Relaxed structures: Im-3m W(111) on P-3m1 CaMg2Sb2(0001)

1 cell of W(111) on 1 of CaMg2Sb2(0001), with [01-1] along [11-20]; the film is strained by +4.1% and +4.1% in the plane and −2.4% along its normal. The learned potential PET-MAD placed the film on the substrate, for up to three pairs of terminations. DFT then relaxed up to 6 Å on each side of the interface, with the rest of the substrate held and the rest of the film rigid, and the same atoms of each slab alone.

The interface (Ca3Mg6Sb6W13), relaxed in r2SCAN+rVV10:
28
Lattice="4.6518 0 0 -2.3259 4.0286 0 0 0 44.8" pbc="T T F"
Mg 2.323 1.347 6.588
Sb -0.001 2.689 7.182
Ca 0.004 0.002 9.139
Sb 2.326 1.343 10.965
Mg 0 2.686 11.893
Mg 2.326 1.343 13.871
Sb 0 2.686 14.798
Ca 0 0 16.651
Sb 2.326 1.343 18.503
Mg 0 2.686 19.431
Mg 2.326 1.343 21.409
Sb -0.003 2.686 22.334
Ca 2.325 4.025 24.142
Sb 2.315 1.343 25.927
Mg -0.01 2.683 26.866
W 2.325 4.02 27.791
W 2.337 1.325 28.712
W 0.006 2.672 29.584
W -2.315 4.011 30.416
W 2.34 1.323 31.344
W 0.018 2.665 32.197
W -2.309 4.007 33.094
W 2.345 1.323 34.012
W 0.021 2.666 34.887
W -2.304 4.009 35.769
W 2.353 1.324 36.75
W 0.027 2.669 37.48
W -2.301 4.01 38.188

The strained slab of Im-3m W(111) alone (W13), relaxed in r2SCAN+rVV10:
13
Lattice="4.6518 0 0 -2.3259 4.0286 0 0 0 24" pbc="T T F"
W 2.326 4.013 6.923
W 2.339 1.321 7.623
W 0.007 2.667 8.297
W 2.328 4.013 9.343
W 2.332 1.324 10.191
W -0.001 2.672 11.054
W 2.324 4.014 11.992
W 2.326 1.329 12.909
W 0.003 2.673 13.784
W 2.33 4.016 14.666
W 2.334 1.33 15.647
W 0.008 2.676 16.377
W 2.332 4.016 17.085
